Relaxed structures from a DFT study of the step H2O(g) → OH* + H* (at the two atoms of one dimer (bare Si and bare Si)) on clean Si(001)-2×1

They can include metastable forms, forms that only their symmetry keeps from distorting, and reference structures, such as a clean host or a free molecule. Many lattices were held, and may come from another functional. Learned potentials proposed many of the starting structures, and made any amorphous part.

A slab (34 H, 1 O and 112 Si atoms), relaxed in r2SCAN+rVV10 with the first 64 atoms held:
147
Lattice="15.3748 0 0 0 15.3748 0 0 0 21" pbc="T T F"
H 1.922 0.789 4.75
H 5.766 0.789 4.75
H 9.609 0.789 4.75
H 13.453 0.789 4.75
H 1.922 3.055 4.75
H 5.766 3.055 4.75
H 9.609 3.055 4.75
H 13.453 3.055 4.75
H 1.922 4.633 4.75
H 5.766 4.633 4.75
H 9.609 4.633 4.75
H 13.453 4.633 4.75
H 1.922 6.899 4.75
H 5.766 6.899 4.75
H 9.609 6.899 4.75
H 13.453 6.899 4.75
H 1.922 8.476 4.75
H 5.766 8.476 4.75
H 9.609 8.476 4.75
H 13.453 8.476 4.75
H 1.922 10.742 4.75
H 5.766 10.742 4.75
H 9.609 10.742 4.75
H 13.453 10.742 4.75
H 1.922 12.32 4.75
H 5.766 12.32 4.75
H 9.609 12.32 4.75
H 13.453 12.32 4.75
H 1.922 14.586 4.75
H 5.766 14.586 4.75
H 9.609 14.586 4.75
H 13.453 14.586 4.75
Si 1.922 1.922 5.718
Si 5.766 1.922 5.718
Si 9.609 1.922 5.718
Si 13.453 1.922 5.718
Si 1.922 5.766 5.718
Si 5.766 5.766 5.718
Si 9.609 5.766 5.718
Si 13.453 5.766 5.718
Si 1.922 9.609 5.718
Si 5.766 9.609 5.718
Si 9.609 9.609 5.718
Si 13.453 9.609 5.718
Si 1.922 13.453 5.718
Si 5.766 13.453 5.718
Si 9.609 13.453 5.718
Si 13.453 13.453 5.718
Si 0 1.922 7.077
Si 3.844 1.922 7.077
Si 7.687 1.922 7.077
Si 11.531 1.922 7.077
Si 0 5.766 7.077
Si 3.844 5.766 7.077
Si 7.687 5.766 7.077
Si 11.531 5.766 7.077
Si 0 9.609 7.077
Si 3.844 9.609 7.077
Si 7.687 9.609 7.077
Si 11.531 9.609 7.077
Si 0 13.453 7.077
Si 3.844 13.453 7.077
Si 7.687 13.453 7.077
Si 11.531 13.453 7.077
Si 3.861 0 8.436
Si 7.624 0 8.432
Si 11.544 -0.001 8.435
Si 15.311 0 8.43
Si 3.905 3.842 8.429
Si 7.676 3.844 8.438
Si 11.588 3.845 8.437
Si 15.356 3.843 8.434
Si 3.858 7.687 8.434
Si 7.627 7.687 8.426
Si 11.557 7.687 8.428
Si 15.312 7.687 8.43
Si 3.904 11.533 8.428
Si 7.673 11.533 8.435
Si 11.588 11.53 8.435
Si 15.357 11.532 8.432
Si 1.89 0 9.688
Si 1.952 3.844 9.687
Si 9.637 3.853 9.711
Si 1.89 7.687 9.689
Si 9.586 7.683 9.671
Si 1.951 11.532 9.686
Si 9.634 11.525 9.703
Si 9.576 15.373 9.693
Si 5.74 0 9.893
Si 13.424 0 9.889
Si 5.792 3.836 9.882
Si 13.48 3.846 9.89
Si 5.74 7.686 9.882
Si 13.431 7.686 9.889
Si 5.79 11.539 9.881
Si 13.481 11.53 9.887
Si 1.923 1.922 11.013
Si 9.609 1.918 11.023
Si 1.92 5.764 11.014
Si 9.642 5.785 11.019
Si 1.921 9.611 11.012
Si 9.634 9.59 11.001
Si 1.924 13.453 11.013
Si 9.612 13.452 11.026
Si 5.769 1.922 11.304
Si 13.455 1.922 11.295
Si 5.753 5.759 11.282
Si 13.448 5.764 11.3
Si 5.75 9.616 11.278
Si 13.45 9.612 11.292
Si 5.768 13.453 11.302
Si 13.457 13.453 11.295
Si 0.108 1.816 12.547
Si 3.737 2.029 12.549
Si 3.736 5.656 12.547
Si 7.79 5.808 12.51
Si 0.103 5.871 12.546
Si 0.103 9.502 12.543
Si 7.788 9.566 12.499
Si 3.734 9.72 12.546
Si 11.414 9.656 12.523
Si 3.737 13.348 12.549
Si 0.109 13.558 12.547
Si 7.796 1.807 12.563
Si 11.431 2.022 12.553
Si 11.42 5.718 12.553
Si 11.434 13.351 12.556
Si 7.794 13.569 12.565
Si 2.851 0.001 13.284
Si 10.546 0 13.294
Si 0.99 3.845 13.282
Si 8.725 3.815 13.283
Si 2.855 7.688 13.276
Si 0.991 11.529 13.28
Si 8.719 11.557 13.277
Si 8.475 7.691 13.749
Si 10.899 7.693 13.733
Si 0.627 0 14.005
Si 8.319 0 14.022
Si 3.216 3.843 14.008
Si 10.935 3.86 13.974
Si 0.632 7.688 13.998
Si 3.216 11.533 14.007
Si 10.934 11.503 13.965
H 7.908 7.698 15.128
O 11.536 7.644 15.26
H 11.576 8.476 15.741

A slab (34 H, 1 O and 112 Si atoms), relaxed in rev-vdW-DF2 with the first 64 atoms held:
147
Lattice="15.3748 0 0 0 15.3748 0 0 0 21" pbc="T T F"
H 1.922 0.789 4.75
H 5.766 0.789 4.75
H 9.609 0.789 4.75
H 13.453 0.789 4.75
H 1.922 3.055 4.75
H 5.766 3.055 4.75
H 9.609 3.055 4.75
H 13.453 3.055 4.75
H 1.922 4.633 4.75
H 5.766 4.633 4.75
H 9.609 4.633 4.75
H 13.453 4.633 4.75
H 1.922 6.899 4.75
H 5.766 6.899 4.75
H 9.609 6.899 4.75
H 13.453 6.899 4.75
H 1.922 8.476 4.75
H 5.766 8.476 4.75
H 9.609 8.476 4.75
H 13.453 8.476 4.75
H 1.922 10.742 4.75
H 5.766 10.742 4.75
H 9.609 10.742 4.75
H 13.453 10.742 4.75
H 1.922 12.32 4.75
H 5.766 12.32 4.75
H 9.609 12.32 4.75
H 13.453 12.32 4.75
H 1.922 14.586 4.75
H 5.766 14.586 4.75
H 9.609 14.586 4.75
H 13.453 14.586 4.75
Si 1.922 1.922 5.718
Si 5.766 1.922 5.718
Si 9.609 1.922 5.718
Si 13.453 1.922 5.718
Si 1.922 5.766 5.718
Si 5.766 5.766 5.718
Si 9.609 5.766 5.718
Si 13.453 5.766 5.718
Si 1.922 9.609 5.718
Si 5.766 9.609 5.718
Si 9.609 9.609 5.718
Si 13.453 9.609 5.718
Si 1.922 13.453 5.718
Si 5.766 13.453 5.718
Si 9.609 13.453 5.718
Si 13.453 13.453 5.718
Si 0 1.922 7.077
Si 3.844 1.922 7.077
Si 7.687 1.922 7.077
Si 11.531 1.922 7.077
Si 0 5.766 7.077
Si 3.844 5.766 7.077
Si 7.687 5.766 7.077
Si 11.531 5.766 7.077
Si 0 9.609 7.077
Si 3.844 9.609 7.077
Si 7.687 9.609 7.077
Si 11.531 9.609 7.077
Si 0 13.453 7.077
Si 3.844 13.453 7.077
Si 7.687 13.453 7.077
Si 11.531 13.453 7.077
Si 3.861 0 8.447
Si 7.623 -0.001 8.444
Si 11.544 -0.001 8.446
Si 15.31 0 8.443
Si 3.904 3.842 8.441
Si 7.677 3.843 8.448
Si 11.588 3.845 8.45
Si 15.356 3.843 8.445
Si 3.858 7.687 8.444
Si 7.627 7.687 8.438
Si 11.557 7.687 8.439
Si 15.311 7.687 8.442
Si 3.903 11.533 8.44
Si 7.674 11.533 8.445
Si 11.588 11.53 8.448
Si 15.357 11.532 8.443
Si 1.891 0 9.712
Si 1.95 3.844 9.712
Si 9.636 3.852 9.735
Si 1.891 7.686 9.714
Si 9.587 7.683 9.695
Si 1.95 11.532 9.711
Si 9.633 11.526 9.727
Si 9.576 15.372 9.717
Si 5.738 0 9.912
Si 13.423 0 9.908
Si 5.793 3.836 9.899
Si 13.48 3.846 9.909
Si 5.739 7.686 9.9
Si 13.43 7.686 9.909
Si 5.791 11.54 9.898
Si 13.482 11.531 9.905
Si 1.923 1.922 11.048
Si 1.92 9.611 11.048
Si 9.633 9.591 11.035
Si 1.923 13.453 11.048
Si 9.61 1.917 11.059
Si 1.921 5.764 11.051
Si 9.642 5.785 11.053
Si 9.613 13.453 11.062
Si 5.769 1.922 11.329
Si 13.456 1.922 11.322
Si 5.752 5.759 11.306
Si 13.448 5.763 11.327
Si 5.748 9.616 11.302
Si 13.45 9.613 11.318
Si 5.769 13.452 11.327
Si 13.457 13.453 11.321
Si 7.781 9.568 12.539
Si 0.103 1.806 12.591
Si 7.791 1.795 12.607
Si 3.743 2.039 12.591
Si 11.436 2.03 12.596
Si 3.742 5.647 12.591
Si 11.424 5.706 12.595
Si 7.784 5.806 12.55
Si 0.098 5.88 12.59
Si 0.098 9.493 12.587
Si 3.74 9.73 12.589
Si 11.417 9.668 12.564
Si 3.743 13.337 12.591
Si 11.44 13.345 12.6
Si 0.103 13.568 12.591
Si 7.788 13.58 12.608
Si 2.853 0.001 13.326
Si 10.544 0.001 13.342
Si 0.991 3.845 13.328
Si 8.732 3.809 13.33
Si 2.854 7.688 13.321
Si 0.991 11.528 13.325
Si 8.724 11.563 13.324
Si 8.474 7.691 13.799
Si 10.908 7.693 13.77
Si 0.613 -0.001 14.091
Si 8.299 0 14.111
Si 3.233 3.843 14.095
Si 10.958 3.859 14.065
Si 0.616 7.687 14.086
Si 3.232 11.533 14.094
Si 10.955 11.504 14.052
H 7.898 7.698 15.189
O 11.563 7.634 15.31
H 11.589 8.473 15.803

A slab (34 H, 1 O and 112 Si atoms), relaxed in PBEsol with the first 64 atoms held:
147
Lattice="15.3748 0 0 0 15.3748 0 0 0 21" pbc="T T F"
H 1.922 0.789 4.75
H 5.766 0.789 4.75
H 9.609 0.789 4.75
H 13.453 0.789 4.75
H 1.922 3.055 4.75
H 5.766 3.055 4.75
H 9.609 3.055 4.75
H 13.453 3.055 4.75
H 1.922 4.633 4.75
H 5.766 4.633 4.75
H 9.609 4.633 4.75
H 13.453 4.633 4.75
H 1.922 6.899 4.75
H 5.766 6.899 4.75
H 9.609 6.899 4.75
H 13.453 6.899 4.75
H 1.922 8.476 4.75
H 5.766 8.476 4.75
H 9.609 8.476 4.75
H 13.453 8.476 4.75
H 1.922 10.742 4.75
H 5.766 10.742 4.75
H 9.609 10.742 4.75
H 13.453 10.742 4.75
H 1.922 12.32 4.75
H 5.766 12.32 4.75
H 9.609 12.32 4.75
H 13.453 12.32 4.75
H 1.922 14.586 4.75
H 5.766 14.586 4.75
H 9.609 14.586 4.75
H 13.453 14.586 4.75
Si 1.922 1.922 5.718
Si 5.766 1.922 5.718
Si 9.609 1.922 5.718
Si 13.453 1.922 5.718
Si 1.922 5.766 5.718
Si 5.766 5.766 5.718
Si 9.609 5.766 5.718
Si 13.453 5.766 5.718
Si 1.922 9.609 5.718
Si 5.766 9.609 5.718
Si 9.609 9.609 5.718
Si 13.453 9.609 5.718
Si 1.922 13.453 5.718
Si 5.766 13.453 5.718
Si 9.609 13.453 5.718
Si 13.453 13.453 5.718
Si 0 1.922 7.077
Si 3.844 1.922 7.077
Si 7.687 1.922 7.077
Si 11.531 1.922 7.077
Si 0 5.766 7.077
Si 3.844 5.766 7.077
Si 7.687 5.766 7.077
Si 11.531 5.766 7.077
Si 0 9.609 7.077
Si 3.844 9.609 7.077
Si 7.687 9.609 7.077
Si 11.531 9.609 7.077
Si 0 13.453 7.077
Si 3.844 13.453 7.077
Si 7.687 13.453 7.077
Si 11.531 13.453 7.077
Si 3.86 0 8.434
Si 7.617 -0.001 8.431
Si 11.544 -0.001 8.434
Si 15.305 0 8.43
Si 3.91 3.842 8.428
Si 7.678 3.844 8.437
Si 11.592 3.845 8.438
Si 15.356 3.843 8.433
Si 3.857 7.687 8.432
Si 7.621 7.687 8.425
Si 11.557 7.687 8.426
Si 15.305 7.687 8.43
Si 3.909 11.533 8.427
Si 7.674 11.533 8.434
Si 11.593 11.53 8.436
Si 15.357 11.532 8.431
Si 1.888 0 9.686
Si 1.953 3.843 9.685
Si 9.64 3.854 9.713
Si 1.887 7.686 9.688
Si 9.584 7.683 9.668
Si 1.953 11.532 9.684
Si 9.636 11.525 9.704
Si 9.573 15.372 9.69
Si 5.734 0 9.892
Si 13.42 0 9.888
Si 5.796 3.835 9.88
Si 13.483 3.847 9.89
Si 5.735 7.686 9.88
Si 13.426 7.686 9.891
Si 5.794 11.54 9.878
Si 13.485 11.531 9.887
Si 1.923 1.922 11.014
Si 9.61 1.916 11.024
Si 1.921 5.764 11.017
Si 9.641 5.787 11.023
Si 1.92 9.611 11.014
Si 9.632 9.589 11.002
Si 1.924 13.452 11.015
Si 9.613 13.453 11.029
Si 5.769 1.921 11.298
Si 13.456 1.921 11.29
Si 5.749 5.758 11.274
Si 13.446 5.764 11.298
Si 5.745 9.616 11.27
Si 13.449 9.613 11.289
Si 5.768 13.453 11.296
Si 13.458 13.453 11.29
Si 0.106 1.799 12.545
Si 3.741 2.046 12.545
Si 11.434 2.036 12.549
Si 3.738 5.639 12.546
Si 7.782 5.81 12.504
Si 0.1 5.887 12.542
Si 0.1 9.486 12.54
Si 7.779 9.564 12.492
Si 3.736 9.737 12.544
Si 11.414 9.671 12.522
Si 3.741 13.331 12.546
Si 0.106 13.575 12.545
Si 7.793 1.786 12.559
Si 11.421 5.704 12.556
Si 11.439 13.338 12.554
Si 7.79 13.588 12.562
Si 2.838 0.001 13.232
Si 1.005 3.845 13.234
Si 8.746 3.806 13.229
Si 2.841 7.688 13.227
Si 1.006 11.528 13.232
Si 8.738 11.565 13.226
Si 10.529 0 13.25
Si 8.483 7.691 13.736
Si 10.903 7.694 13.721
Si 0.63 -0.001 14.028
Si 8.317 0 14.049
Si 3.215 3.842 14.032
Si 10.939 3.857 13.999
Si 0.633 7.687 14.02
Si 3.215 11.533 14.032
Si 10.937 11.504 13.988
H 7.914 7.698 15.131
O 11.533 7.649 15.264
H 11.551 8.501 15.735
